Relaxed surfaces of LaCu5Si3 (Pnma)

Miller indices refer to the conventional cell with roughly a = 19.4 Å, b = 4.0 Å, c = 6.9 Å. A slab's termination, or an adsorbate's site, needn't be the most stable one. Unless it was free, the lattice is the bulk crystal's, which may come from another functional.

A (312) slab (100 Cu, 20 La and 60 Si atoms), relaxed in r2SCAN:
180
Lattice="10.4728 0 0 -1.2202 21.1004 0 0 0 26.956" pbc="T T F"
Si 6.274 19.809 7.818
Si 9.559 9.193 7.968
Si 1.455 2.426 8.196
Cu 3.631 3.205 8.33
Si 3.377 13.223 8.319
La 9.157 20.87 8.317
La 1.887 10.461 8.381
Cu 2.454 17.528 8.43
Si 1.572 19.674 8.415
Cu 5.49 7.086 8.474
Cu 5.574 13.907 8.455
Cu 4.004 20.419 8.532
Si 4.77 9.298 8.576
Cu 7.258 9.74 8.624
Cu 4.866 18.084 8.642
Cu 7.316 0.833 8.745
La 6.805 4.236 8.838
Cu 9.272 11.381 8.774
Cu 1.142 13.518 8.841
La 8.71 14.706 8.771
Cu 1.569 4.685 8.94
Si 3.94 5.416 8.885
Cu 8.257 7.394 8.869
Cu 3.062 7.636 8.869
Cu 0.028 17.914 8.933
Cu 7.386 18 8.876
Cu 0.382 7.487 8.987
Cu 2.941 0.826 9.088
Si 5.197 1.633 9.125
Cu 9.939 3.26 9.15
Si 7.084 12.109 9.075
Si 1.063 15.764 9.053
Cu 4.79 11.546 9.177
Si 5.958 16.121 9.207
Cu 3.57 15.447 9.27
Si 9.557 5.518 9.515
Si 3.213 18.94 10.225
Si 6.471 8.182 10.277
Si 8.853 1.533 10.384
Si 0.279 12.143 10.476
Si 8.906 18.665 10.54
Cu 0.89 1.939 10.551
Cu 2.714 12.811 10.647
Cu 2.448 6.082 10.734
Si 1.722 8.369 10.739
Cu 0.831 19.452 10.777
Cu 4.155 8.734 10.901
Cu -0.626 16.484 10.884
Cu 4.526 0.16 11.006
Cu 5.096 6.237 11.01
Cu 6.394 10.656 11.003
Cu 1.817 17.11 10.966
La 6.127 19.895 11.019
Cu 6.525 2.066 11.131
La 9.342 9.415 11.123
Cu 8.402 12.463 11.05
Cu 4.516 16.967 11.09
Cu 7.278 16.744 11.201
La 3.628 3.281 11.279
Si 0.715 4.292 11.259
Cu 7.864 6.35 11.253
La 5.617 13.802 11.331
Cu 8.732 3.767 11.357
Cu 0.06 6.611 11.393
Cu 0.521 14.342 11.477
Cu 9.037 20.913 11.547
Cu 1.68 10.577 11.61
Si 4.079 11.068 11.571
Si 2.873 15.115 11.633
Si 2.263 0.506 11.722
Si 8.51 14.689 11.832
Si 6.425 4.451 11.92
Si 3.443 7.152 12.626
Si 0.172 17.991 12.606
Cu 8.218 1.229 12.745
Cu -0.384 11.975 12.848
Si 5.832 0.567 13.014
Si 7.743 11.16 13.036
Cu 8.192 18.488 12.993
Si 5.812 17.617 13.056
Cu 9.832 5.023 13.216
Si 9.102 7.315 13.241
Cu 1.08 7.87 13.233
Cu 1.928 5.334 13.274
La 6.205 8.458 13.34
Cu 3.203 9.532 13.276
La 3.008 18.994 13.26
Cu 1.377 16 13.369
Cu 9.182 16.291 13.445
Cu 0.104 20.219 13.431
Cu 5.421 11.6 13.525
Cu 6.815 15.529 13.511
La 0.54 2.261 13.616
Cu 4.148 15.819 13.587
Cu 3.542 1.187 13.68
Cu 5.665 2.849 13.723
Si 8.116 3.404 13.715
Cu 4.817 5.385 13.682
Cu 7.386 5.696 13.74
La 2.516 12.825 13.696
Si 0.913 10.152 13.942
Si -0.287 14.202 13.9
Si 8.255 20.659 13.92
Cu 7.805 13.332 13.963
Cu 5.908 19.844 14.108
Cu 9 9.49 14.211
Si 3.302 3.567 14.33
Si 5.353 13.828 14.35
Si 0.32 6.268 15.036
Si 7.488 17.13 15.124
Si 4.482 10.213 15.234
Cu 5.065 0.142 15.346
Si 2.652 16.704 15.323
Cu 6.961 10.906 15.409
Si 1.446 20.751 15.385
Cu 5.004 17.478 15.479
Cu 6.685 4.108 15.563
Cu 8.486 6.952 15.599
La -0.092 18.017 15.625
Cu 9.353 4.369 15.703
Si 6.03 6.427 15.696
La 3.117 7.438 15.677
La 7.876 1.304 15.833
Cu 0.22 8.653 15.825
Cu 8.72 15.075 15.755
Cu 1.648 4.482 15.946
Cu 2.219 10.559 15.95
La -0.602 11.925 15.937
Cu 1.008 14.853 15.866
Cu 7.595 19.356 15.906
Cu 0.351 0.064 15.953
Cu 3.708 14.71 15.99
Cu 2.59 1.985 16.055
Cu 6.151 15.335 16.072
Si 5.023 2.35 16.217
Cu 4.296 4.637 16.222
Cu 4.693 12.367 16.179
Cu 2.811 19.008 16.309
Cu 5.855 8.78 16.405
Si 7.092 13.155 16.416
Si 5.246 19.677 16.48
Si 8.365 9.186 16.572
Si 0.274 2.537 16.679
Si 2.312 12.88 16.731
Si 7.661 5.201 17.441
Si -0.433 15.698 17.749
Cu 1.954 16.372 17.686
Cu 7.278 7.459 17.806
Si 1.547 9.087 17.831
Cu 0.735 20.274 17.779
Cu 3.804 9.893 17.868
Si 4.462 16.055 17.903
Si 8.914 19.71 17.881
Cu 6.362 3.233 17.969
Cu 5.175 6.034 18.016
Cu 5.497 13.905 18.023
Cu 3.683 3.083 18.087
Cu 8.961 3.325 18.087
Si 2.805 5.303 18.071
La -0.06 6.483 18.118
Cu 8.612 13.819 18.08
Cu 4.382 18.302 18.115
Cu -0.571 9.886 18.21
La 7.288 17.113 18.185
Cu 6.725 20.438 18.182
Cu 9.96 0.979 18.332
Cu 0.659 13.736 18.314
Si 1.975 1.421 18.38
Cu 1.521 11.401 18.424
Cu 1.254 3.633 18.482
Si 3.953 12.145 18.541
Cu 3.071 14.291 18.526
Cu -0.049 17.913 18.501
La 4.858 0.258 18.575
Cu 3.113 7.515 18.626
La 6.84 10.949 18.639
Si 2.147 18.596 18.637
Si 5.289 8.294 18.76
Si 7.658 1.527 18.988
Si 9.724 12.01 19.138

A (610) slab (100 Cu, 20 La and 60 Si atoms), relaxed in r2SCAN:
180
Lattice="6.7141 0 0 0 31.0948 0 0 0 27.6108" pbc="T T F"
Si 0.222 1.026 7.891
Si 3.135 16.574 7.891
Cu 0.823 3.323 7.966
Si 0.689 11.595 7.972
Cu 2.534 18.87 7.966
Si 2.668 27.142 7.972
Si 4.519 1.342 8.344
La 0.849 14.559 8.254
Si 5.552 16.889 8.344
La 2.508 30.107 8.254
Cu 4.229 3.74 8.539
Cu 5.843 19.287 8.539
Cu 1.934 9.704 8.827
Cu 6.23 9.752 8.829
Cu 1.423 25.251 8.827
Cu 3.841 25.3 8.829
Cu 0.887 6.652 8.862
La 4.237 7.171 8.916
Cu 2.801 12.065 8.879
Cu 2.47 22.2 8.862
La 5.834 22.718 8.916
Cu 0.557 27.612 8.879
Cu 5.38 12.26 9.085
Cu 4.411 14.925 9.092
Cu 4.691 27.807 9.085
Cu 5.66 30.472 9.092
Si 2.233 4.77 9.179
Si 6.202 4.831 9.247
Si 1.124 20.317 9.179
Si 3.869 20.378 9.247
Cu 2.47 2.207 9.406
Si 4.112 10.199 9.44
Cu 0.887 17.754 9.406
Si 5.959 25.746 9.44
Cu 6.053 2.452 9.714
Cu 4.018 18 9.714
Cu 0.792 0.52 10.271
Cu 2.565 16.067 10.271
Si 0.697 8.36 10.353
Si 2.66 23.907 10.353
Si 2.93 13.685 10.499
Si 0.427 29.232 10.499
Cu 4.245 0.825 10.795
Si 5.657 13.892 10.818
Cu 5.826 16.372 10.795
Si 4.414 29.439 10.818
Cu 0.939 3.772 11.045
Cu 2.418 19.32 11.045
Cu 2.055 6.34 11.178
Cu 6.254 6.364 11.154
Cu 2.849 8.993 11.193
La 0.816 11.479 11.155
Cu 1.302 21.887 11.178
Cu 3.817 21.912 11.154
Cu 0.508 24.541 11.193
La 2.541 27.026 11.155
Cu 5.324 9.198 11.396
Cu 4.295 11.701 11.381
Cu 4.747 24.745 11.396
Cu 5.776 27.249 11.381
La 4.209 4.047 11.582
La 5.862 19.594 11.582
Si 2.196 1.672 11.801
Cu 1.001 14.708 11.83
Si 1.161 17.22 11.801
Cu 2.356 30.256 11.83
Si 6.302 1.85 12.026
Si 4.174 7.118 12.012
Si 3.769 17.398 12.026
Si 5.898 22.666 12.012
Cu 4.049 15.027 12.171
Cu 6.022 30.575 12.171
Cu 2.758 12.957 12.836
Cu 0.599 28.504 12.836
Si 0.698 5.216 12.949
Si 2.659 20.764 12.949
Si 2.92 10.483 13.084
Si 0.437 26.031 13.084
Cu 5.649 13.235 13.211
Cu 4.422 28.783 13.211
Si 5.567 10.754 13.396
Si 4.504 26.301 13.396
La 0.795 8.29 13.49
La 2.562 23.838 13.49
Cu 0.961 0.622 13.683
Cu 1.968 3.229 13.691
Cu 2.839 5.924 13.694
Cu 2.396 16.17 13.683
Cu 1.389 18.776 13.691
Cu 0.518 21.472 13.694
Cu 6.196 3.323 13.917
Cu 5.325 6.018 13.92
Cu 4.318 8.625 13.928
Cu 3.875 18.87 13.917
Cu 4.746 21.566 13.92
Cu 5.754 24.172 13.928
La 4.152 0.957 14.12
La 5.919 16.504 14.12
Si 1.147 14.04 14.215
Si 2.21 29.588 14.215
Cu 1.065 11.559 14.4
Cu 2.292 27.106 14.4
Si 3.794 14.311 14.526
Si 6.277 29.858 14.526
Si 4.056 4.03 14.662
Si 6.016 19.578 14.662
Cu 3.956 11.837 14.775
Cu 6.115 27.385 14.775
Cu 2.665 9.767 15.44
Cu 0.692 25.314 15.44
Si 0.816 2.129 15.599
Si 2.945 7.396 15.584
Si 2.541 17.676 15.599
Si 0.412 22.944 15.584
Si 5.553 7.575 15.81
Cu 5.713 10.086 15.781
Si 4.518 23.122 15.81
Cu 4.358 25.633 15.781
La 0.852 5.2 16.029
La 2.505 20.747 16.029
Cu 1.967 0.049 16.215
Cu 2.419 13.093 16.23
Cu 1.39 15.597 16.215
Cu 0.938 28.64 16.23
Cu 6.206 0.254 16.418
Cu 5.412 2.907 16.432
Cu 3.865 15.801 16.418
Cu 4.659 18.454 16.432
Cu 2.897 2.882 16.457
La 5.898 13.315 16.456
Cu 0.46 18.43 16.457
La 4.173 28.863 16.456
Cu 4.296 5.474 16.566
Cu 5.775 21.022 16.566
Cu 0.888 8.422 16.816
Si 1.057 10.902 16.792
Cu 2.469 23.97 16.816
Si 2.3 26.45 16.792
Si 3.784 11.109 17.112
Si 6.288 26.657 17.112
Si 4.054 0.887 17.257
Cu 4.149 8.727 17.34
Si 6.017 16.435 17.257
Cu 5.922 24.274 17.34
Cu 2.696 6.794 17.897
Cu 0.661 22.342 17.897
Cu 5.827 7.04 18.205
Si 2.602 14.595 18.171
Cu 4.244 22.588 18.205
Si 0.755 30.143 18.171
Si 2.845 4.416 18.364
Si 5.59 4.477 18.432
Si 0.512 19.963 18.364
Si 4.481 20.024 18.432
Cu 2.303 9.869 18.519
Cu 1.334 12.534 18.526
Cu 1.054 25.417 18.519
Cu 2.023 28.082 18.526
La 0.88 2.076 18.695
Cu 4.244 2.595 18.749
Cu 3.914 12.729 18.732
La 2.477 17.623 18.695
Cu 5.827 18.142 18.749
Cu 6.158 28.277 18.732
Cu 0.484 15.042 18.782
Cu 4.78 15.091 18.784
Cu 2.873 30.589 18.782
Cu 5.291 30.638 18.784
Cu 0.871 5.507 19.072
Cu 2.486 21.054 19.072
Si 1.162 7.905 19.267
Si 2.195 23.452 19.267
La 5.865 10.235 19.357
La 4.206 25.782 19.357
Cu 4.18 5.924 19.645
Si 6.025 13.2 19.639
Cu 5.891 21.471 19.645
Si 4.047 28.747 19.639
Si 3.579 8.221 19.719
Si 6.492 23.768 19.719

A (101) slab (40 Cu, 8 La and 24 Si atoms), relaxed in r2SCAN:
72
Lattice="4.0187 0 0 0 20.75 0 0 0 28.4007" pbc="T T F"
La 1.005 19.857 7.993
Cu 1.005 16.389 8.207
Si 1.005 14.034 8.507
Si 3.014 17.691 8.524
Cu 1.005 2.19 8.986
Cu 3.014 12.919 9.167
Si 1.005 4.551 9.309
Cu 3.014 15.42 9.325
Si 3.014 0.968 9.352
Cu 3.014 3.372 9.738
Cu 1.005 6.717 9.748
La 1.005 9.968 9.732
Cu 1.005 17.673 10.181
Cu 3.014 19.409 10.293
Si 3.014 7.754 10.378
Cu 1.005 12.866 10.596
Si 1.005 15.33 10.796
Cu 1.005 0.761 10.992
Cu 3.014 5.44 11.194
Si 3.014 11.691 11.284
Cu 1.005 3.339 11.453
Cu 3.014 14.145 11.508
Si 3.014 1.973 11.813
Si 1.005 19.321 11.8
Cu 1.005 7.664 11.932
Cu 3.014 9.44 12.055
La 3.014 17.048 12.487
Cu 3.014 20.417 12.575
Si 1.005 5.315 12.738
Cu 1.005 11.759 12.777
Cu 1.005 14.445 13.219
Cu 3.014 3.965 13.284
Si 1.005 9.453 13.481
Si 3.014 13.058 13.638
La 1.005 1.534 14.165
La 3.014 7.156 14.236
Cu 3.014 10.639 14.222
Cu 1.005 18.801 14.179
Si 1.005 16.382 14.763
Si 3.014 19.987 14.92
Cu 1.005 4.725 15.117
Cu 3.014 14.995 15.182
Cu 3.014 17.681 15.623
Si 3.014 3.374 15.662
Cu 1.005 9.023 15.825
La 1.005 12.392 15.914
Cu 1.005 19.999 16.345
Cu 3.014 1.026 16.469
Si 1.005 6.717 16.588
Si 3.014 10.119 16.601
Cu 3.014 5.351 16.948
Cu 1.005 15.295 16.892
Si 1.005 17.749 17.116
Cu 1.005 3.25 17.207
Cu 3.014 7.929 17.409
Si 3.014 14.11 17.605
Cu 3.014 16.574 17.805
Si 1.005 0.936 18.022
Cu 1.005 10.031 18.108
Cu 3.014 11.766 18.22
Cu 3.014 1.973 18.653
Cu 1.005 5.318 18.663
La 3.014 19.472 18.669
Si 1.005 7.722 19.049
Si 3.014 4.139 19.091
Cu 1.005 14.02 19.076
Cu 1.005 16.521 19.234
Cu 3.014 6.5 19.415
Si 1.005 11.749 19.876
Si 3.014 15.406 19.894
Cu 3.014 13.051 20.194
La 3.014 9.583 20.408

A (101) slab (60 Cu, 12 La and 36 Si atoms), relaxed in r2SCAN:
108
Lattice="4.0187 0 0 0 20.75 0 0 0 34.7536" pbc="T T F"
La 1.005 19.889 8.025
Cu 1.005 16.453 8.24
Si 1.005 14.106 8.49
Si 3.014 17.75 8.584
Cu 1.005 2.225 9.084
Cu 3.014 12.995 9.134
Si 3.014 0.999 9.379
Cu 3.014 15.487 9.384
Si 1.005 4.586 9.57
Cu 1.005 6.807 9.609
La 1.005 10.07 9.635
Cu 3.014 3.362 9.897
Si 3.014 7.858 10.217
Cu 1.005 17.699 10.234
Cu 3.014 19.462 10.372
Cu 1.005 12.934 10.568
Si 1.005 15.359 10.834
Cu 1.005 0.684 11.008
Cu 3.014 5.565 11.086
Si 3.014 11.754 11.226
Cu 3.014 14.169 11.543
Cu 1.005 3.19 11.572
Cu 1.005 7.706 11.803
Si 3.014 1.83 11.895
Cu 3.014 9.508 11.941
Si 1.005 19.295 11.887
La 3.014 17.04 12.539
Si 1.005 5.335 12.553
Cu 1.005 11.792 12.726
Cu 3.014 20.317 12.745
Cu 3.014 3.95 13.203
Si 1.005 9.493 13.336
Cu 1.005 14.435 13.269
Si 3.014 12.978 13.633
La 3.014 7.204 14.056
La 1.005 1.437 14.234
Cu 1.005 18.805 14.249
Cu 3.014 10.526 14.261
Si 1.005 16.384 14.79
Cu 1.005 4.696 14.959
Cu 3.014 14.916 15.135
Si 3.014 19.944 15.101
Si 3.014 3.335 15.6
Cu 1.005 9.09 15.67
Cu 3.014 17.589 15.735
La 1.005 12.296 15.921
Si 1.005 6.825 16.328
Cu 3.014 5.474 16.545
Cu 1.005 19.884 16.477
Cu 3.014 1.07 16.677
Si 3.014 9.995 16.665
Cu 1.005 15.212 16.831
Cu 1.005 3.118 17.139
Si 1.005 17.602 17.243
Si 3.014 14.01 17.51
Cu 3.014 7.745 17.615
Cu 3.014 16.4 17.922
Si 1.005 0.867 18.089
Cu 1.005 9.792 18.077
Cu 1.005 5.389 18.209
Cu 3.014 11.728 18.276
Si 3.014 4.037 18.426
La 3.014 19.316 18.833
Cu 1.005 14.024 19.019
Cu 3.014 1.773 19.083
Si 1.005 7.527 19.154
Cu 1.005 16.696 19.619
Si 1.005 11.669 19.652
Cu 3.014 6.167 19.795
Si 3.014 15.229 19.963
Cu 1.005 0.336 20.492
La 3.014 9.425 20.52
Cu 3.014 12.807 20.504
La 1.005 3.658 20.697
Si 1.005 18.634 21.12
Si 3.014 1.37 21.418
Cu 3.014 17.178 21.485
Cu 1.005 6.912 21.55
Cu 1.005 11.295 22.008
Cu 3.014 19.82 22.027
Si 3.014 5.527 22.201
La 1.005 14.573 22.215
Cu 1.005 1.354 22.813
Si 1.005 9.033 22.858
Si 3.014 12.317 22.866
Cu 3.014 3.156 22.95
Cu 3.014 7.673 23.181
Cu 1.005 17.444 23.211
Si 1.005 19.858 23.527
Cu 1.005 5.297 23.668
Cu 3.014 10.179 23.746
Si 3.014 16.253 23.92
Cu 3.014 18.678 24.186
Cu 1.005 12.15 24.381
Si 1.005 3.004 24.537
Cu 3.014 13.914 24.52
Cu 1.005 7.5 24.857
La 3.014 0.792 25.119
Cu 3.014 4.055 25.144
Si 3.014 6.277 25.183
Si 1.005 9.863 25.375
Cu 1.005 16.126 25.37
Cu 1.005 18.617 25.62
Cu 3.014 8.638 25.669
Si 1.005 13.863 26.17
Si 3.014 17.507 26.264
Cu 3.014 15.16 26.514
La 3.014 11.723 26.729

A (112) slab (100 Cu, 20 La and 60 Si atoms), relaxed in r2SCAN:
180
Lattice="10.4728 0 0 3.0842 19.8021 0 0 0 30.028" pbc="T T F"
Cu 9.785 5.762 8.039
Si 7.629 4.91 8.11
Si 10.002 8.082 8.166
La 2.408 6.941 8.286
Cu 7.738 7.237 8.437
Si 3.188 1.252 8.596
Cu 5.57 5.855 8.722
La 6.081 2.35 8.83
Si 5.233 8.132 8.775
Cu 3.015 3.553 8.958
Cu 0.932 2.014 9.132
Si 0.887 4.414 9.137
Si 8.97 1.223 9.2
Cu 9.11 3.564 9.333
Cu 8.553 9.174 9.718
Cu 12.932 18.951 9.747
Cu 4.871 19.566 9.808
Cu 11.044 9.154 10.001
Cu 6.192 9.835 10.044
Cu 7.38 19.548 10.064
Cu 10.503 19.467 10.145
Cu 3.743 9.256 10.224
Si 4.556 4.542 10.421
Cu 7.029 5.083 10.488
Si 6.849 7.564 10.634
Cu 5.582 15.442 10.628
Si 3.383 14.758 10.654
La 8.71 16.288 10.758
Si 11.528 17.402 10.77
Si 5.96 17.79 10.83
La 9.781 6.446 10.932
Cu 4.463 6.878 10.899
Cu 2.222 5.307 10.969
Si 10.611 0.963 11.126
Cu 11.622 15.171 11.083
Cu 3.574 17.139 11.067
Si 2.099 7.815 11.188
Si 9.577 10.674 11.173
Cu 10.686 3.396 11.313
La 1.908 12.057 11.379
Si 5.823 0.77 11.529
Cu 8.228 1.623 11.541
Cu 9.287 13.051 11.511
Si 4.801 11.031 11.55
Cu 7.279 11.395 11.628
Si 7.08 13.822 11.638
La 3.037 2.101 11.682
Cu 5.947 3.203 11.961
Si 8.412 3.94 11.952
Cu 4.749 13.33 11.951
Cu 5.492 8.763 12.265
Cu 8.133 9.015 12.341
Cu 12.293 19.184 12.294
Cu 9.851 18.531 12.371
Cu 4.528 19.07 12.458
Cu 10.934 9.163 12.62
Cu 3.079 9.507 12.584
Cu 7.281 18.879 12.627
Cu 3.888 4.948 12.778
Si 10.756 14.22 12.999
Cu 2.719 14.927 13.006
Si 1.497 4.327 13.155
Si 3.839 7.284 13.222
La 6.732 6.14 13.413
Cu 1.362 6.709 13.355
La 5.626 16.041 13.438
Si 2.883 17.413 13.428
Cu 8.406 14.652 13.483
Cu 11.004 16.598 13.451
Si 7.555 0.63 13.658
Cu 9.693 5.083 13.729
Si 6.52 10.326 13.72
Si 8.518 17.017 13.728
Si 9.476 7.528 13.796
Cu 5.111 1.261 13.932
Cu 7.47 2.986 13.928
Cu 6.414 12.868 13.853
La 10.398 1.772 14.056
Cu 4.206 11.114 14.087
Si 2.741 0.403 14.213
Si 1.723 10.625 14.199
La 9.327 11.651 14.181
Si 5.149 3.607 14.315
Si 4.096 13.502 14.35
Cu 12.14 12.976 14.477
Cu 2.814 2.864 14.678
Cu 2.404 8.387 14.809
Cu 5.076 8.66 14.887
Cu 11.838 18.688 14.881
Cu 9.174 19.001 14.879
Cu 7.837 8.796 15.141
Cu 6.823 18.257 15.149
Cu 4.16 18.57 15.147
Cu 10.51 9.068 15.219
Cu 10.099 14.591 15.35
Cu 0.773 4.48 15.551
Si 8.817 3.954 15.678
Si 7.764 13.848 15.713
La 3.586 5.805 15.847
Si 11.19 6.831 15.829
Si 10.172 17.053 15.815
Cu 8.707 6.342 15.941
La 2.515 15.684 15.972
Cu 5.443 14.47 16.1
Cu 7.802 16.195 16.096
Cu 6.499 4.587 16.175
Si 3.438 9.928 16.232
Si 4.395 0.438 16.3
Si 6.393 7.13 16.308
Cu 3.22 12.373 16.299
Si 5.358 16.825 16.37
Cu 4.507 2.803 16.545
Si 10.03 0.043 16.6
Cu 1.909 0.857 16.577
La 7.287 1.415 16.59
La 6.181 11.316 16.615
Cu 11.551 10.746 16.673
Si 9.075 10.172 16.806
Si 11.416 13.129 16.873
Cu 10.194 2.529 17.022
Si 2.157 3.236 17.029
Cu 9.025 12.507 17.25
Cu 9.834 7.948 17.444
Cu 1.979 8.293 17.408
Cu 8.717 18.379 17.401
Cu 11.469 18.188 17.57
Cu 4.78 8.44 17.687
Cu 3.705 18.074 17.734
Cu 6.146 18.726 17.657
Cu 7.421 8.693 17.763
Cu 8.165 4.126 18.077
Si 4.501 13.516 18.076
Cu 6.966 14.252 18.067
La 9.876 15.354 18.346
Si 5.833 3.634 18.39
Cu 5.634 6.061 18.4
Cu 3.626 4.405 18.517
Si 8.113 6.424 18.478
Cu 4.685 15.833 18.487
Si 7.09 16.686 18.499
La 11.006 5.399 18.649
Cu 2.227 14.059 18.715
Si 10.815 9.641 18.84
Cu 1.291 2.284 18.945
Si 3.336 6.782 18.855
Si 12.775 16.492 18.902
Cu 9.34 0.317 18.961
Cu 8.45 10.578 19.129
La 3.133 11.009 19.096
Cu 10.692 12.149 19.058
Si 10.037 19.467 19.198
Si 1.386 0.053 19.258
La 4.203 1.168 19.27
Cu 7.332 2.013 19.4
Si 9.53 2.698 19.374
Si 6.064 9.892 19.394
Cu 5.884 12.372 19.54
Si 8.357 12.914 19.607
Cu 9.17 8.2 19.804
Cu 5.494 17.79 19.883
Cu 6.721 7.62 19.984
Cu 1.87 8.302 20.027
Cu 8.617 17.71 19.964
Cu 11.126 17.692 20.22
Cu 4.36 8.281 20.31
Cu 3.066 18.307 20.281
Cu 3.803 13.891 20.695
Si 3.943 16.233 20.828
Si 12.026 13.042 20.891
Cu 11.981 15.441 20.896
Cu 9.898 13.903 21.07
La 6.833 15.106 21.198
Si 7.681 9.323 21.253
Cu 7.343 11.601 21.306
Si 9.725 16.203 21.432
Cu 5.175 10.218 21.591
La 10.505 10.515 21.742
Si 2.911 9.373 21.862
Si 5.284 12.545 21.918
Cu 3.128 11.693 21.989

A (010) slab (60 Cu, 12 La and 36 Si atoms), relaxed in r2SCAN:
108
Lattice="6.7141 0 0 0 19.6338 0 0 0 25.6868" pbc="T T F"
Si 6.205 5.232 7.678
La 2.426 7.004 7.72
Si 3.867 15.049 7.678
La 0.931 16.821 7.72
Si 1.153 1.337 7.847
Si 3.562 1.942 7.788
Si 2.205 11.154 7.847
Si 6.509 11.758 7.788
Cu 1.491 3.751 7.938
Cu 4.041 4.241 7.864
Cu 0.493 9.551 7.923
Cu 1.866 13.568 7.938
Cu 6.031 14.058 7.864
Cu 2.864 19.368 7.923
Cu 5.644 0.251 8.059
Cu 5.872 7.484 8.077
Cu 4.427 10.068 8.059
Cu 4.2 17.301 8.077
La 5.899 2.837 9.748
La 4.172 12.654 9.748
Si 2.644 4.688 9.776
Cu 4.729 5.892 9.776
Si 0.62 8.131 9.837
Si 4.413 8.362 9.753
Si 0.713 14.505 9.776
Cu 5.342 15.709 9.776
Si 2.737 17.948 9.837
Si 5.658 18.179 9.753
Cu 2.389 2.204 9.947
Cu 0.523 5.76 9.858
Cu 2.451 9.729 9.865
Cu 0.968 12.02 9.947
Cu 2.834 15.577 9.858
Cu 0.906 19.546 9.865
Cu 4.083 0.368 9.956
Cu 5.989 10.185 9.956
Cu 5.774 7.67 11.726
Cu 4.297 17.487 11.726
Cu 5.792 0.081 11.849
Cu 1.354 3.981 11.765
Cu 3.874 4.12 11.789
Si 5.967 5.247 11.844
Cu 4.279 9.898 11.849
Cu 2.003 13.798 11.765
Cu 6.197 13.937 11.789
Si 4.104 15.064 11.844
Si 1.098 1.494 11.862
Si 3.843 1.744 11.884
La 2.566 6.986 11.861
Cu 0.766 9.481 11.861
Si 2.259 11.311 11.862
Si 6.228 11.561 11.884
La 0.791 16.803 11.861
Cu 2.591 19.297 11.861
Cu 4.123 0.336 13.826
La 5.923 2.831 13.826
Si 2.61 4.569 13.843
Si 0.486 8.073 13.803
Si 4.455 8.323 13.825
Cu 2.435 9.735 13.838
Cu 5.948 10.153 13.826
La 4.148 12.648 13.826
Si 0.747 14.386 13.843
Si 2.871 17.89 13.803
Si 5.616 18.14 13.825
Cu 0.922 19.552 13.838
Cu 0.517 5.697 13.898
Cu 4.711 5.835 13.922
Cu 2.84 15.513 13.898
Cu 5.361 15.652 13.922
Cu 2.417 2.147 13.961
Cu 0.94 11.963 13.961
Cu 5.746 7.613 15.74
Cu 0.725 9.449 15.731
Cu 4.325 17.43 15.74
Cu 2.632 19.266 15.731
Cu 5.808 0.088 15.822
Si 3.977 1.686 15.85
Cu 3.88 4.057 15.829
Cu 4.263 9.905 15.822
Si 6.094 11.503 15.85
Cu 6.191 13.874 15.829
Si 1.056 1.455 15.934
Cu 1.372 3.925 15.911
Si 6.001 5.129 15.911
La 2.542 6.98 15.939
Si 2.301 11.272 15.934
Cu 1.985 13.741 15.911
Si 4.07 14.946 15.911
La 0.815 16.797 15.939
Cu 2.515 2.333 17.61
Cu 2.287 9.566 17.627
Cu 0.843 12.149 17.61
Cu 1.07 19.383 17.627
Cu 4.848 6.066 17.749
Cu 5.223 15.883 17.749
Cu 3.85 0.266 17.764
Cu 0.684 5.576 17.823
Si 4.51 8.48 17.84
Cu 6.221 10.083 17.764
Cu 2.674 15.393 17.823
Si 5.562 18.297 17.84
Si 0.205 7.875 17.899
Si 3.152 17.692 17.899
La 5.783 2.813 17.967
Si 2.848 4.585 18.009
La 4.288 12.63 17.967
Si 0.509 14.402 18.009

A (100) slab (20 Cu, 4 La and 12 Si atoms), relaxed in r2SCAN with the first 19 atoms held:
36
Lattice="4.0187 0 0 0 6.7141 0 0 0 34.1249" pbc="T T F"
Si 1.005 4.475 12.22
Cu 3.014 0.736 13.321
Cu 1.005 2.435 13.602
Cu 3.014 4.279 13.753
Cu 1.005 5.978 14.033
Si 3.014 2.24 15.135
Si 3.014 6.227 15.385
Cu 1.005 0.947 15.883
La 1.005 4.175 16.488
Cu 3.014 2.032 17.637
Cu 3.014 6.237 17.766
Si 1.005 0.776 18.293
Si 3.014 4.133 18.879
Cu 1.005 2.88 19.405
Cu 1.005 5.389 19.535
La 3.014 0.818 20.684
Cu 3.014 4.304 21.288
Si 1.005 2.87 21.787
Si 1.005 5.597 22.036
Cu 3.014 1.373 8.151
Cu 3.014 3.841 8.174
Si 1.005 2.621 8.371
Si 3.014 5.951 9.12
Cu 1.005 0.513 9.476
Cu 1.005 4.687 9.627
La 3.014 2.554 10.936
Cu 3.014 5.743 11.53
Si 1.005 0.465 11.915
Cu 3.014 2.664 23.201
Cu 1.005 0.876 23.342
Cu 3.014 5.762 23.564
Cu 1.005 4.166 23.844
Si 3.014 1.093 25.058
Cu 1.005 2.346 25.384
Si 3.014 3.725 25.43
La 1.005 5.867 26.177
